Relaxed structures from a DFT study of an O vacancy near the interface of amorphous Al2O3 on bixbyite In2O3(001)

They can include metastable forms and reference structures, such as a clean host or a free molecule. Learned potentials proposed many of the starting structures, and made any amorphous part.

A periodic cell (Al44In48O137, charge +2), relaxed in r2SCAN:
229
Lattice="10.1571 0 0 0 10.1571 0 0 0 26.5713" pbc="T T T"
O 6.498 4.044 0.104
O 1.964 4.509 0.286
O 3.875 9.473 0.333
In 2.673 7.782 0.956
In 7.87 2.697 1.117
In 0.082 4.958 1.098
In 7.6 7.757 1.139
In 0.206 9.835 1.059
In 5.287 0.572 1.24
In 2.707 2.779 1.24
In 5.354 5.435 1.267
O 9.313 1.245 2.084
O 1.197 6.446 2.136
O 6.306 9.1 2.129
O 4.203 4.033 2.224
O 4.003 6.797 2.33
O 1.714 9.179 2.407
O 3.662 1.335 2.541
O 8.732 4.136 2.484
O 6.793 6.347 2.525
O 9.07 8.663 2.461
O 6.501 1.744 2.616
O 1.367 3.635 2.683
In 7.821 0.125 3.315
In 2.652 5.251 3.308
In 0.473 7.768 3.645
In 9.969 2.677 3.678
In 5.51 7.769 3.663
In 4.915 2.679 3.758
In 2.655 0.161 3.987
In 7.786 5.231 4.058
O 1.34 1.707 4.834
O 6.435 3.685 4.827
O 9.099 6.819 4.804
O 3.996 8.732 4.761
O 8.734 1.272 4.864
O 3.65 4.147 4.9
O 1.724 6.362 4.882
O 6.782 9.201 4.856
O 6.31 6.448 5.234
O 1.24 9.115 5.209
O 4.09 1.343 5.278
O 9.199 4.036 5.262
In 0.142 0.499 6.211
In 2.675 2.715 6.21
In 7.769 2.699 6.216
In 5.208 4.911 6.222
In 0.148 5.595 6.211
In 2.661 7.788 6.207
In 7.742 7.787 6.199
In 5.218 9.971 6.2
O 6.329 1.365 7.184
O 1.258 4.059 7.2
O 4.094 6.454 7.2
O 9.172 9.127 7.183
O 1.705 1.29 7.587
O 9.1 1.73 7.641
O 6.785 4.131 7.555
O 8.719 6.372 7.557
O 6.4 8.753 7.634
O 3.628 9.215 7.557
O 4.011 3.675 7.666
O 1.326 6.835 7.657
In 7.744 0.168 8.389
In 2.677 5.259 8.402
In 0.489 2.706 8.736
In 5.564 2.716 8.743
In 4.845 7.811 8.748
In 9.929 7.8 8.747
In 2.662 0.18 9.1
In 7.75 5.254 9.071
O 6.785 1.286 9.944
O 4.014 1.754 9.917
O 9.113 3.672 9.853
O 6.391 6.837 9.867
O 1.293 8.781 9.913
O 1.716 4.142 9.963
O 3.609 6.396 9.966
O 8.7 9.229 9.958
O 6.362 4.068 10.309
O 9.158 6.451 10.332
O 4.061 9.175 10.345
O 1.238 1.378 10.384
In 7.785 2.699 11.241
In 0.151 4.911 11.229
In 5.219 5.608 11.248
In 5.199 0.571 11.296
In 2.686 2.718 11.298
In 2.635 7.838 11.278
In 7.709 7.793 11.274
In 0.094 10 11.315
O 4.125 4.063 12.186
O 6.261 9.159 12.229
O 1.19 6.457 12.319
O 9.172 1.363 12.428
O 8.784 4.11 12.582
O 6.44 1.844 12.662
O 1.387 3.692 12.728
O 6.732 6.363 12.683
O 3.973 6.902 12.666
O 9.049 8.752 12.673
O 1.64 9.189 12.749
O 3.65 1.371 12.831
In 2.686 5.319 13.365
In 7.657 0.123 13.455
In 4.929 2.822 13.842
In 10.031 2.78 13.834
In 0.341 7.721 13.83
In 5.42 7.841 13.805
In 7.896 5.22 14.073
In 2.614 0.156 14.207
O 3.912 4.477 14.806
O 8.887 6.854 14.918
O 6.909 8.925 14.889
O 1.11 1.478 15.006
O 4.103 9.07 14.997
O 6.703 3.66 15.106
O 5.796 1.286 15.213
O 1.934 6.392 15.205
O 8.645 1.062 15.279
O 9.344 4.088 15.352
O 6.228 6.348 15.492
O 0.69 8.908 15.581
Al 7.247 2.048 15.793
Al 7.533 7.593 15.771
Al 0.031 0.371 15.935
Al 4.79 0.144 16.095
O 3.342 1.175 16.25
Al 6.084 4.809 16.347
Al 3.065 4.985 16.281
O 1.637 3.897 16.37
Al 1.54 7.385 16.649
Al 1.95 2.128 16.748
Al 0.066 4.761 16.73
O 4.659 4.114 17.116
O 7.564 4.943 17.427
O 0.138 6.477 17.415
O 0.6 1.074 17.477
O 7.466 7.824 17.492
O 7.295 2.084 17.552
O 2.849 6.177 17.585
O 5.594 9.85 17.585
O 1.539 8.573 17.993
O 9.804 3.888 18.304
O 2.473 2.79 18.438
Al 8.037 3.47 18.419
Al 7.834 6.4 18.447
Al 4.204 3.197 18.546
Al 5.927 8.275 18.626
Al 6.52 0.807 18.731
Al 0.268 7.689 19.026
O 4.184 7.938 19.029
Al 0.751 0.623 19.222
O 6.318 6.575 19.319
Al 2.706 8.768 19.312
O 5.026 1.802 19.356
Al 1.111 3.546 19.371
Al 3.311 6.167 19.355
O 4.314 4.575 19.629
O 9.796 9.394 19.616
O 2.493 0.298 19.706
O 6.939 3.873 19.702
O 9.035 6.771 19.696
O 6.798 9.417 19.661
O 7.764 1.43 20.019
O 0.319 2.12 20.124
O 1.785 7.385 20.127
O 1.883 4.932 20.164
Al 6.003 5.269 20.515
Al 8.265 9.769 20.678
Al 3.943 1.028 20.766
Al 6.507 2.546 20.917
O 4.11 6.313 21.137
Al 3.715 4.247 21.409
Al 8.58 6.718 21.447
Al 9.263 2.228 21.524
O 3.096 2.494 21.463
O 5.536 1.222 21.722
Al 1.675 6.134 21.665
O 3.717 9.489 21.73
O 5.45 3.955 21.753
O 7.269 5.641 21.751
O 7.904 8.336 21.832
O 9.191 0.501 21.998
O 7.767 2.924 22.097
O 10.089 6.063 22.093
Al 3.995 7.731 22.216
O 0.158 3.366 22.425
O 2.484 4.675 22.632
Al 1.826 2.85 22.794
O 2.372 7.385 22.807
O 1.499 0.98 22.933
Al 6.949 4.214 23.096
Al 2.931 10.151 23.185
Al 0.013 0.078 23.408
Al 6.945 8.292 23.377
Al 5.736 1.184 23.476
Al 10.017 4.872 23.47
O 5.228 7.719 23.474
O 0.109 8.571 23.949
O 6.901 10.02 23.981
O 4.104 0.929 24.092
O 6.164 2.732 24.146
O 8.451 4.638 24.173
O 6.136 5.374 24.174
O 7.96 7.342 24.43
Al 1.751 7.706 24.533
O 1.585 3.22 24.56
O 0.874 5.888 24.588
O 2.512 9.342 24.635
O 9.492 1.067 24.769
Al 4.843 6.333 24.902
Al 2.337 4.906 25.198
O 4.107 4.572 25.286
Al 7.5 5.759 25.284
Al 7.931 0.359 25.378
O 3.141 6.8 25.417
Al 9.454 7.76 25.398
Al 0.462 2.267 25.574
Al 5.28 3.27 25.573
Al 3.234 0.474 25.739
O 6.022 6.731 26.288
O 0.889 8.085 26.318
O 8.611 9.145 26.295
O 4.228 2.007 26.418
O 1.604 1.185 26.495
O 6.941 1.187 26.506
O 8.799 6.335 26.549
O 9.588 3.236 26.562

A periodic cell (Al44In48O137, charge +2), relaxed in r2SCAN:
229
Lattice="10.1571 0 0 0 10.1571 0 0 0 26.5713" pbc="T T T"
O 6.532 4.069 0.092
O 1.988 4.52 0.3
O 3.898 9.486 0.324
In 2.692 7.797 0.954
In 7.895 2.716 1.109
In 0.099 4.972 1.094
In 7.615 7.767 1.137
In 0.224 9.852 1.06
In 5.306 0.587 1.235
In 2.725 2.784 1.245
In 5.362 5.443 1.253
O 9.323 1.259 2.079
O 1.209 6.458 2.131
O 6.317 9.11 2.12
O 4.22 4.041 2.223
O 4.014 6.803 2.324
O 1.726 9.185 2.402
O 3.675 1.338 2.539
O 8.747 4.151 2.475
O 6.8 6.356 2.516
O 9.082 8.677 2.456
O 6.513 1.758 2.61
O 1.378 3.64 2.683
In 7.826 0.134 3.31
In 2.66 5.258 3.304
In 0.475 7.771 3.64
In 9.976 2.686 3.675
In 5.514 7.778 3.653
In 4.92 2.682 3.757
In 2.657 0.165 3.983
In 7.783 5.235 4.049
O 1.337 1.706 4.829
O 6.433 3.693 4.819
O 9.094 6.822 4.796
O 3.992 8.732 4.754
O 6.78 9.206 4.845
O 8.735 1.278 4.857
O 3.645 4.147 4.896
O 1.718 6.36 4.876
O 6.301 6.45 5.224
O 1.235 9.118 5.199
O 4.083 1.346 5.274
O 9.193 4.038 5.253
In 0.134 0.496 6.205
In 2.665 2.715 6.206
In 7.762 2.701 6.206
In 5.198 4.917 6.217
In 0.137 5.596 6.204
In 2.65 7.787 6.2
In 7.731 7.786 6.19
In 5.207 9.969 6.19
O 6.319 1.365 7.161
O 1.237 4.053 7.197
O 4.074 6.452 7.193
O 9.162 9.122 7.172
O 6.769 4.127 7.544
O 8.7 6.364 7.55
O 3.608 9.217 7.548
O 1.688 1.288 7.584
O 9.087 1.728 7.633
O 1.306 6.833 7.649
O 6.381 8.751 7.619
O 3.994 3.679 7.66
In 7.73 0.163 8.367
In 2.648 5.252 8.394
In 0.47 2.695 8.738
In 5.544 2.705 8.725
In 4.817 7.815 8.736
In 9.901 7.783 8.744
In 2.63 0.168 9.099
In 7.721 5.249 9.066
O 6.351 6.827 9.838
O 6.76 1.274 9.913
O 3.986 1.747 9.895
O 9.084 3.656 9.857
O 1.26 8.763 9.915
O 8.67 9.214 9.936
O 1.686 4.132 9.965
O 3.565 6.394 9.953
O 6.334 4.058 10.295
O 9.116 6.432 10.337
O 4.021 9.163 10.342
O 1.208 1.355 10.388
In 7.754 2.673 11.224
In 0.107 4.881 11.24
In 5.15 5.585 11.205
In 5.177 0.569 11.272
In 2.664 2.706 11.289
In 2.594 7.819 11.28
In 7.658 7.8 11.25
In 0.051 9.968 11.314
O 4.087 4.055 12.188
O 6.222 9.159 12.208
O 1.153 6.417 12.311
O 9.12 1.32 12.406
O 6.394 1.853 12.62
O 8.773 4.052 12.623
O 6.628 6.358 12.608
O 1.331 3.631 12.735
O 3.905 6.886 12.68
O 9.002 8.725 12.659
O 3.636 1.361 12.799
O 1.592 9.145 12.769
In 2.637 5.281 13.363
In 7.583 0.125 13.491
In 10.026 2.638 13.824
In 0.268 7.664 13.809
In 5.37 7.83 13.785
In 4.894 2.785 13.885
In 7.678 5.153 13.945
In 2.643 0.126 14.152
O 3.733 4.348 14.822
O 8.809 6.653 14.783
O 6.899 8.836 14.828
O 1.12 1.313 15.019
O 4.153 9.146 14.957
O 6.556 3.725 15.057
O 5.985 1.303 15.176
O 1.853 6.308 15.243
O 8.662 0.887 15.276
O 9.033 3.494 15.514
O 6.157 6.351 15.502
Al 7.479 2.201 15.742
Al 7.546 7.517 15.697
O 0.489 8.707 15.661
Al 0.008 0.231 15.972
Al 4.9 0.208 16.041
O 3.446 1.263 16.222
O 1.453 3.787 16.295
Al 2.879 4.943 16.265
Al 6.044 4.831 16.392
Al 1.945 2.063 16.708
Al 9.97 4.466 16.704
Al 1.224 7.178 16.706
O 4.596 4.167 17.127
O 9.926 6.193 17.233
O 7.583 4.862 17.389
O 7.585 7.826 17.402
O 0.644 0.983 17.491
O 7.282 2.066 17.512
O 5.626 9.814 17.54
O 2.589 6.032 17.654
O 1.403 8.408 18.034
Al 8.155 6.39 18.27
O 2.43 2.803 18.405
O 9.734 3.77 18.377
Al 4.18 3.176 18.518
Al 7.967 3.401 18.462
Al 6.054 8.205 18.542
Al 6.52 0.792 18.67
O 4.24 7.82 18.85
Al 2.801 8.722 19.135
O 6.533 6.547 19.216
Al 0.839 0.705 19.267
O 5.008 1.768 19.313
Al 3.278 6.109 19.344
Al 1.102 3.592 19.367
Al 0.349 7.927 19.402
O 2.575 0.239 19.614
O 4.267 4.534 19.644
O 6.849 9.411 19.61
O 6.867 3.873 19.692
O 9.156 6.868 19.711
O 9.865 9.542 19.787
O 7.759 1.464 19.977
O 0.407 2.159 20.21
O 1.831 4.991 20.174
O 1.912 7.473 20.229
Al 6.037 5.343 20.469
Al 4.007 0.997 20.742
Al 8.235 9.86 20.709
Al 6.548 2.572 20.92
O 4.257 6.354 21.078
Al 3.796 4.192 21.421
Al 8.588 6.762 21.434
O 3.15 2.457 21.471
Al 9.336 2.28 21.595
O 5.601 1.228 21.709
O 7.296 5.676 21.731
Al 1.71 6.119 21.708
O 3.767 9.51 21.73
O 5.506 3.974 21.766
O 7.914 8.384 21.834
O 9.152 0.568 22.059
O 7.824 2.99 22.07
O 10.107 6.11 22.104
Al 4.045 7.741 22.186
O 0.213 3.407 22.505
O 2.562 4.664 22.607
Al 1.885 2.853 22.814
O 2.448 7.356 22.829
O 1.513 0.983 22.912
Al 6.962 4.258 23.076
Al 2.961 0.012 23.171
Al 0.03 0.09 23.415
Al 6.962 8.32 23.384
Al 5.761 1.203 23.472
Al 10.01 4.922 23.479
O 5.249 7.753 23.48
O 0.141 8.575 23.936
O 6.922 10.044 23.992
O 4.126 0.954 24.082
O 6.193 2.754 24.133
O 8.454 4.669 24.175
O 6.149 5.411 24.161
O 7.983 7.368 24.429
Al 1.79 7.718 24.539
O 1.698 3.184 24.588
O 0.929 5.868 24.575
O 2.535 9.362 24.623
O 9.531 1.078 24.785
Al 4.864 6.369 24.899
Al 2.377 4.897 25.216
O 4.148 4.598 25.31
Al 7.507 5.783 25.287
Al 7.957 0.386 25.381
O 3.168 6.822 25.442
Al 9.471 7.791 25.398
Al 0.511 2.277 25.578
Al 5.314 3.282 25.57
Al 3.259 0.491 25.732
O 6.048 6.753 26.287
O 0.911 8.095 26.304
O 8.632 9.168 26.297
O 4.254 2.022 26.414
O 1.63 1.186 26.512
O 6.96 1.215 26.5
O 9.622 3.253 26.547
O 8.822 6.356 26.542

A periodic cell (Al44In48O137, charge +1, net moment 1 μB), relaxed in r2SCAN:
229
Lattice="10.1571 0 0 0 10.1571 0 0 0 26.5713" pbc="T T T"
O 6.501 4.045 0.087
O 1.958 4.496 0.27
O 3.875 9.464 0.321
In 2.669 7.776 0.956
In 7.867 2.692 1.113
In 0.083 4.949 1.099
In 7.602 7.75 1.137
In 0.203 9.829 1.056
In 5.284 0.565 1.237
In 2.705 2.775 1.238
In 5.357 5.431 1.266
O 9.309 1.241 2.069
O 1.198 6.443 2.124
O 6.305 9.094 2.116
O 4.203 4.025 2.21
O 4.004 6.791 2.318
O 9.071 8.659 2.449
O 1.714 9.175 2.393
O 3.659 1.329 2.528
O 8.727 4.132 2.473
O 6.795 6.341 2.515
O 6.498 1.74 2.603
O 1.36 3.636 2.669
In 7.82 0.12 3.314
In 2.653 5.247 3.309
In 0.472 7.762 3.643
In 9.968 2.674 3.676
In 5.509 7.766 3.662
In 4.915 2.674 3.755
In 2.654 0.156 3.984
In 7.786 5.226 4.056
O 3.991 8.729 4.748
O 1.341 1.703 4.819
O 6.436 3.681 4.815
O 9.096 6.815 4.792
O 6.779 9.197 4.844
O 8.734 1.269 4.852
O 3.65 4.142 4.887
O 1.721 6.359 4.871
O 9.2 4.032 5.25
O 6.308 6.443 5.221
O 1.236 9.112 5.195
O 4.089 1.339 5.265
In 0.142 0.495 6.209
In 2.674 2.711 6.207
In 7.767 2.696 6.214
In 5.207 4.91 6.221
In 0.146 5.591 6.21
In 2.659 7.786 6.205
In 7.741 7.783 6.197
In 5.215 9.969 6.199
O 6.327 1.363 7.176
O 1.257 4.055 7.191
O 4.093 6.453 7.19
O 9.171 9.122 7.175
O 6.784 4.13 7.545
O 8.718 6.367 7.546
O 3.627 9.214 7.545
O 1.703 1.286 7.574
O 9.099 1.727 7.63
O 1.325 6.832 7.647
O 6.399 8.749 7.624
O 4.01 3.673 7.655
In 7.743 0.165 8.386
In 2.676 5.257 8.401
In 0.487 2.703 8.733
In 5.562 2.714 8.74
In 4.844 7.809 8.744
In 9.929 7.797 8.744
In 2.66 0.178 9.094
In 7.75 5.251 9.068
O 9.111 3.671 9.847
O 6.784 1.282 9.94
O 4.012 1.751 9.91
O 6.391 6.833 9.861
O 1.292 8.78 9.908
O 1.715 4.141 9.96
O 3.609 6.392 9.963
O 8.697 9.227 9.954
O 6.361 4.063 10.306
O 9.157 6.452 10.328
O 4.06 9.17 10.337
O 1.236 1.378 10.375
In 7.788 2.695 11.237
In 0.151 4.912 11.225
In 5.221 5.605 11.244
In 5.199 0.566 11.289
In 2.687 2.716 11.292
In 2.631 7.834 11.273
In 7.704 7.791 11.269
In 0.089 10.002 11.307
O 4.128 4.061 12.187
O 6.254 9.155 12.232
O 1.185 6.454 12.331
O 9.176 1.36 12.434
O 8.791 4.106 12.582
O 6.445 1.841 12.664
O 1.395 3.687 12.734
O 6.729 6.361 12.689
O 3.968 6.903 12.667
O 9.038 8.752 12.674
O 3.657 1.371 12.828
O 1.63 9.186 12.75
In 2.692 5.315 13.361
In 7.652 0.121 13.453
In 4.936 2.824 13.834
In 10.039 2.775 13.831
In 0.324 7.723 13.82
In 5.413 7.844 13.804
In 7.902 5.218 14.066
In 2.621 0.155 14.188
O 3.923 4.484 14.812
O 8.885 6.848 14.937
O 6.902 8.927 14.895
O 1.123 1.471 15.021
O 4.094 9.071 15.013
O 6.712 3.657 15.114
O 5.8 1.284 15.221
O 1.948 6.371 15.232
O 8.651 1.051 15.294
O 9.35 4.083 15.359
O 6.215 6.354 15.504
O 0.685 8.89 15.594
Al 7.253 2.044 15.793
Al 7.523 7.592 15.773
Al 0.037 0.362 15.937
Al 4.788 0.147 16.1
O 3.358 1.186 16.286
Al 6.073 4.808 16.336
Al 3.056 5.004 16.273
O 1.642 3.895 16.387
Al 1.533 7.397 16.643
Al 1.952 2.124 16.749
Al 0.073 4.763 16.728
O 4.66 4.114 17.122
O 7.556 4.944 17.427
O 0.141 6.479 17.425
O 0.6 1.067 17.482
O 7.462 7.824 17.497
O 7.3 2.078 17.557
O 2.851 6.176 17.6
O 5.593 9.846 17.592
O 1.539 8.575 18.001
O 9.802 3.893 18.307
Al 8.035 3.476 18.405
Al 7.83 6.398 18.444
O 2.47 2.78 18.451
Al 4.2 3.189 18.538
Al 5.926 8.272 18.625
Al 6.524 0.801 18.729
Al 0.268 7.678 19.021
O 4.187 7.936 19.044
Al 0.752 0.614 19.218
O 6.316 6.569 19.323
Al 2.705 8.761 19.317
O 5.031 1.801 19.361
Al 1.107 3.54 19.368
Al 3.314 6.159 19.356
O 4.315 4.565 19.63
O 9.795 9.385 19.618
O 2.492 0.291 19.712
O 6.945 3.861 19.702
O 9.031 6.766 19.695
O 6.798 9.411 19.664
O 7.765 1.417 20.029
O 0.316 2.111 20.12
O 1.781 7.378 20.131
O 1.882 4.923 20.167
Al 6.006 5.254 20.508
Al 8.265 9.759 20.676
Al 3.941 1.022 20.762
Al 6.501 2.534 20.912
O 4.099 6.302 21.14
Al 3.711 4.241 21.406
Al 8.576 6.709 21.444
Al 9.252 2.215 21.511
O 3.094 2.487 21.464
O 5.532 1.212 21.721
O 5.448 3.946 21.75
O 7.268 5.63 21.746
Al 1.672 6.127 21.661
O 3.715 9.479 21.728
O 7.901 8.327 21.83
O 9.188 0.491 21.997
O 7.76 2.912 22.096
O 10.085 6.053 22.089
Al 3.99 7.723 22.213
O 0.15 3.356 22.414
O 2.479 4.667 22.631
Al 1.818 2.842 22.784
O 2.367 7.379 22.804
O 1.496 0.972 22.926
Al 6.945 4.205 23.091
Al 2.928 10.144 23.18
Al 0.011 0.07 23.405
Al 6.942 8.282 23.374
Al 5.734 1.175 23.474
Al 10.012 4.86 23.464
O 5.224 7.712 23.468
O 0.103 8.562 23.941
O 6.899 10.011 23.976
O 4.102 0.919 24.087
O 6.159 2.724 24.141
O 8.446 4.628 24.166
O 6.133 5.367 24.164
O 7.957 7.329 24.422
O 1.574 3.212 24.548
Al 1.745 7.699 24.531
O 0.868 5.88 24.579
O 2.506 9.335 24.629
O 9.489 1.061 24.763
Al 4.838 6.321 24.896
Al 2.333 4.899 25.185
O 4.102 4.56 25.268
Al 7.492 5.745 25.284
Al 7.929 0.352 25.373
O 3.137 6.788 25.404
Al 9.449 7.749 25.392
Al 0.459 2.261 25.57
Al 5.277 3.262 25.568
Al 3.231 0.469 25.734
O 6.016 6.722 26.277
O 0.887 8.073 26.305
O 8.607 9.136 26.284
O 4.225 2.001 26.409
O 1.603 1.179 26.483
O 6.936 1.185 26.493
O 8.795 6.328 26.541
O 9.582 3.232 26.55

A periodic cell (Al44In48O137, charge +2), relaxed in r2SCAN:
229
Lattice="10.1571 0 0 0 10.1571 0 0 0 26.5713" pbc="T T T"
O 9.652 3.215 0.001
O 8.861 6.343 0.003
O 6.511 4.02 0.128
O 2.022 4.494 0.328
O 3.91 9.471 0.332
In 2.71 7.784 0.957
In 7.904 2.689 1.115
In 0.117 4.943 1.111
In 7.63 7.759 1.145
In 0.237 9.844 1.062
In 5.313 0.574 1.244
In 2.731 2.749 1.255
In 5.384 5.422 1.285
O 9.333 1.244 2.096
O 1.216 6.443 2.14
O 6.325 9.098 2.13
O 4.218 4.026 2.236
O 4.024 6.79 2.339
O 1.733 9.174 2.41
O 8.744 4.136 2.485
O 6.812 6.354 2.534
O 9.088 8.671 2.467
O 3.679 1.321 2.55
O 6.516 1.746 2.625
O 1.38 3.623 2.693
In 7.83 0.126 3.319
In 2.66 5.249 3.309
In 0.477 7.763 3.644
In 9.969 2.683 3.685
In 5.51 7.779 3.661
In 4.921 2.674 3.767
In 2.647 0.164 3.994
In 7.785 5.234 4.059
O 1.329 1.708 4.842
O 6.425 3.702 4.827
O 9.088 6.829 4.809
O 3.985 8.734 4.766
O 8.724 1.283 4.87
O 3.64 4.149 4.906
O 1.715 6.36 4.886
O 6.771 9.213 4.856
O 6.293 6.457 5.236
O 1.222 9.122 5.208
O 4.068 1.352 5.285
O 9.188 4.044 5.266
In 0.121 0.505 6.214
In 2.65 2.727 6.213
In 7.749 2.714 6.213
In 5.183 4.93 6.222
In 0.125 5.611 6.215
In 2.635 7.797 6.208
In 7.718 7.796 6.199
In 5.192 9.975 6.195
O 6.296 1.383 7.163
O 1.225 4.071 7.208
O 4.059 6.467 7.209
O 9.142 9.138 7.179
O 1.663 1.31 7.596
O 9.067 1.745 7.643
O 6.752 4.143 7.553
O 8.683 6.381 7.566
O 6.359 8.764 7.63
O 3.582 9.237 7.559
O 3.972 3.699 7.667
O 1.288 6.854 7.662
In 7.7 0.188 8.366
In 2.631 5.274 8.405
In 0.442 2.728 8.742
In 5.519 2.727 8.726
In 4.784 7.84 8.746
In 9.88 7.805 8.754
In 2.603 0.197 9.109
In 7.69 5.278 9.077
O 6.728 1.303 9.917
O 3.947 1.79 9.905
O 9.053 3.693 9.861
O 6.311 6.85 9.854
O 1.226 8.794 9.936
O 8.634 9.243 9.929
O 1.655 4.172 9.978
O 3.535 6.423 9.977
O 6.285 4.096 10.3
O 1.176 1.402 10.395
O 9.085 6.475 10.361
O 3.985 9.195 10.354
In 7.708 2.722 11.226
In 5.116 5.612 11.24
In 7.593 7.847 11.238
In 5.134 0.614 11.279
In 2.634 2.758 11.305
In 0.077 4.919 11.251
In 2.569 7.851 11.301
In -0.001 10.031 11.291
O 6.16 9.197 12.223
O 4.043 4.104 12.251
O 9.061 1.363 12.401
O 1.125 6.445 12.363
O 6.334 1.918 12.611
O 8.73 4.108 12.615
O 6.613 6.39 12.64
O 8.909 8.805 12.626
O 1.301 3.686 12.749
O 3.867 6.909 12.712
O 3.586 1.398 12.795
O 1.534 9.19 12.774
In 7.491 0.192 13.505
In 2.607 5.322 13.459
In 0.143 7.746 13.698
In 9.989 2.673 13.799
In 5.35 7.847 13.808
In 4.817 2.824 13.917
In 7.659 5.175 13.995
In 2.616 0.165 14.16
O 6.903 8.84 14.828
O 3.644 4.342 14.935
O 8.844 6.67 14.86
O 1.053 1.336 14.995
O 4.125 9.157 14.956
O 5.941 1.299 15.107
O 6.465 3.765 15.075
O 8.586 0.951 15.284
O 8.938 3.553 15.428
O 1.932 6.377 15.386
O 6.165 6.363 15.531
O 0.338 8.775 15.592
Al 7.389 2.255 15.713
Al 7.529 7.54 15.736
Al 4.878 0.225 16.032
Al 10.078 0.304 15.969
O 3.408 1.275 16.145
O 1.367 3.783 16.306
Al 2.787 4.979 16.392
Al 6.049 4.853 16.464
Al 0.985 7.368 16.507
Al 1.912 2.056 16.703
Al 9.854 4.383 16.714
O 4.604 4.271 17.265
O 10.074 6.092 17.306
O 7.085 2.186 17.44
O 7.607 4.913 17.433
O 7.595 7.847 17.436
O 0.653 0.925 17.472
O 5.659 9.873 17.519
O 2.565 5.803 17.976
O 1.378 8.099 18.039
O 9.62 3.581 18.299
O 2.38 2.755 18.38
Al 8.09 6.424 18.379
Al 4.088 3.23 18.588
Al 7.853 3.326 18.587
Al 6.083 8.324 18.562
Al 6.479 0.899 18.654
O 4.269 7.889 18.755
Al 0.888 6.409 18.957
Al 2.671 8.592 19.115
Al 0.748 0.54 19.269
O 4.919 1.786 19.306
Al 0.96 3.426 19.303
O 6.558 6.672 19.32
Al 3.686 6.226 19.381
O 2.521 0.109 19.61
O 6.69 4.033 19.703
O 9.294 6.653 19.666
O 6.815 9.563 19.662
O 9.725 9.556 19.709
O 7.717 1.787 19.782
O 3.963 4.474 19.832
O 1.15 4.96 20.069
O 0.406 2.04 20.231
O 2.201 7.142 20.189
Al 4.013 0.899 20.708
Al 6.149 5.495 20.667
Al 8.319 9.685 20.693
Al 6.528 2.658 20.92
O 4.616 6.498 21.034
Al 8.745 6.718 21.377
Al 3.864 3.956 21.523
Al 9.315 2.237 21.564
O 3.165 2.297 21.557
O 5.627 1.254 21.674
Al 1.699 6.048 21.66
O 3.804 9.487 21.75
O 7.457 5.655 21.833
O 7.951 8.285 21.811
O 5.546 4.016 21.872
O 9.065 0.538 22.053
O 7.828 2.984 22.059
O 0.012 6.127 22.211
Al 4.115 7.732 22.201
O 2.521 4.591 22.414
O 0.172 3.355 22.519
Al 1.823 2.781 22.793
O 2.526 7.253 22.805
O 1.476 0.936 22.937
Al 2.971 0.024 23.159
Al 7.046 4.213 23.151
Al 10.141 0.056 23.392
Al 5.793 1.171 23.442
Al 7.014 8.256 23.375
Al 10.05 4.886 23.513
O 5.295 7.709 23.52
O 0.177 8.556 23.939
O 6.939 9.994 23.977
O 4.15 0.952 24.073
O 6.248 2.701 24.157
O 6.213 5.374 24.209
O 8.515 4.62 24.255
O 8.028 7.349 24.463
Al 1.841 7.676 24.509
O 1.689 3.192 24.562
O 0.985 5.844 24.599
O 2.606 9.311 24.592
O 9.518 1.057 24.775
Al 4.906 6.345 24.904
O 4.155 4.553 25.221
Al 2.402 4.885 25.258
Al 7.561 5.777 25.317
Al 7.955 0.355 25.379
Al 9.518 7.784 25.413
O 3.209 6.791 25.471
Al 0.514 2.25 25.558
Al 5.323 3.249 25.564
Al 3.284 0.459 25.718
O 6.078 6.722 26.315
O 0.948 8.092 26.308
O 8.658 9.154 26.307
O 4.26 2 26.417
O 1.644 1.161 26.484
O 6.973 1.174 26.519
